Relaxed structures: GaAs0.5Sb0.5/AlAs on In0.0625Ga0.9375As(001)

Each layer is strained to the substrate's lattice, and an alloy is one quasirandom cell.

A superlattice of the two layers (Al24As38Ga24Sb10), relaxed in r2SCAN:
96
Lattice="8.0299 0 0 0 8.0299 0 0 0 35.1253" pbc="T T T"
Ga 8.025 0.021 0.825
Ga 4.096 4.017 0.792
Ga 7.963 3.989 0.759
Ga 4.017 0 0.857
As 1.99 0.022 2.271
As 6.036 0.013 2.263
Sb 1.999 4.005 2.319
As 6.044 3.997 2.261
Ga 6.028 2 3.721
Ga 6.081 6.023 3.654
Ga 2.007 1.898 3.839
Ga 1.918 6.144 3.773
As 4.053 1.955 5.21
As 7.997 1.972 5.205
As 7.979 6.064 5.199
Sb 4.037 6.051 5.263
Ga 8.022 4.019 6.568
Ga 7.942 0.004 6.684
Ga 4.013 3.883 6.689
Ga 4.125 0.11 6.81
Sb 1.981 0.037 8.281
As 6.072 0.051 8.259
Sb 1.965 3.969 8.263
Sb 6.056 3.986 8.262
Ga 6.024 6.142 9.719
Ga 6.121 1.907 9.84
Ga 2.017 6.013 9.841
Ga 1.89 2.007 9.962
Sb 4.045 1.974 11.421
As 7.98 1.957 11.418
Sb 4.062 6.067 11.419
Sb 7.993 6.051 11.4
Ga 7.918 3.904 12.867
Ga 8.028 0.09 12.997
Ga 4.15 4.018 12.991
Ga 4.01 0.008 13.117
Sb 1.978 3.99 14.411
As 1.965 0.048 14.484
As 6.059 0.034 14.475
As 6.077 3.977 14.469
Ga 6.131 6.024 15.841
Ga 1.884 6.106 15.906
Ga 2.006 1.951 16.024
Ga 6.033 2.002 15.959
As 4.034 1.991 17.419
As 8.017 1.997 17.426
Sb 4.025 6.031 17.362
As 8.006 6.037 17.417
Al 8.028 4.014 18.831
Al 8.01 0.005 18.856
Al 4.034 0.081 18.932
Al 4.014 3.926 18.906
As 1.988 0.013 20.294
As 6.043 0.015 20.33
As 1.987 4 20.292
As 6.041 4.002 20.296
Al 1.986 2.007 21.732
Al 6.042 2.016 21.745
Al 2.006 6.022 21.705
Al 6.023 6.015 21.718
As 4.012 2.01 23.137
As 0.003 6.02 23.139
As 4.012 6.02 23.134
As 0.003 2.01 23.174
Al 4.014 -0.001 24.56
Al 0.002 4.023 24.575
Al 4.013 4.016 24.562
Al 0 8.022 24.573
As 2.011 4.017 25.988
As 6.019 4.017 25.988
As 2.011 8.027 25.989
As 6.019 8.027 25.989
Al 2.009 2.009 27.406
Al 6.022 2.008 27.41
Al 2.009 6.02 27.409
Al 6.021 6.022 27.412
As 0.003 2.011 28.83
As 4.013 2.01 28.831
As 0.003 6.019 28.831
As 4.012 6.019 28.829
Al 0.009 0 30.247
Al 4.007 8.026 30.243
Al 0 4.015 30.26
Al 4.015 4.017 30.257
As 6.02 8.026 31.644
As 2.01 4.018 31.685
As 6.02 4.018 31.682
As 2.011 8.026 31.681
Al 2.019 2.007 33.1
Al 6.01 1.987 33.072
Al 2.008 6.022 33.115
Al 6.024 6.042 33.088
As 4.029 1.992 34.521
As 8.016 1.988 34.476
As 4.03 6.04 34.522
As 8.017 6.037 34.519
